Relaxed point defects in Ga2BeSnP4 (I-4)

Each is one defect in a periodic cell, named by the atoms that it adds and removes. Nearby atoms may have rearranged, and its site needn't be the most stable one. Unless it was free, the lattice is the bulk crystal's, which may come from another functional.

One interstitial H atom (Be4Ga8HP16Sn4, net moment 1 μB), relaxed in r2SCAN+rVV10 with the lattice free:
33
Lattice="5.4494 5.4422 0.001 5.4397 -5.4325 0.0049 -0.0205 -16.308 -10.8599" pbc="T T T"
Ga 5.388 -16.338 -10.803
Sn 2.667 -13.628 -10.806
Sn 8.12 -13.621 -10.825
P 1.281 -15.149 -9.371
P 4.042 -12.105 -9.364
P 4.023 -17.576 -9.334
P 6.784 -15.127 -9.337
Ga 5.456 -13.584 -8.137
Be 2.683 -10.914 -8.095
Be 8.082 -10.949 -8.139
Ga 5.402 -8.192 -8.094
H 2.899 -13.884 -7.875
P 9.154 -9.345 -7.055
P 3.895 -9.556 -6.868
P 6.917 -12.258 -6.845
P 6.861 -6.779 -6.844
Sn 5.395 -10.903 -5.393
Ga 2.688 -8.202 -5.364
Sn 5.354 -5.427 -5.366
Ga 8.075 -8.133 -5.318
P 6.737 -9.423 -3.887
P 4.048 -6.979 -3.884
P 9.509 -6.951 -3.888
P 6.764 -3.968 -3.885
Be 5.405 -8.197 -2.652
Ga 2.671 -5.487 -2.667
Ga 8.132 -5.466 -2.654
Be 5.419 -2.742 -2.667
P 4.168 -4.089 -1.476
P 1.188 -1.406 -1.444
P 6.627 -1.4 -1.42
P 4.188 1.337 -1.425
Ga 10.826 -0.01 -0.002
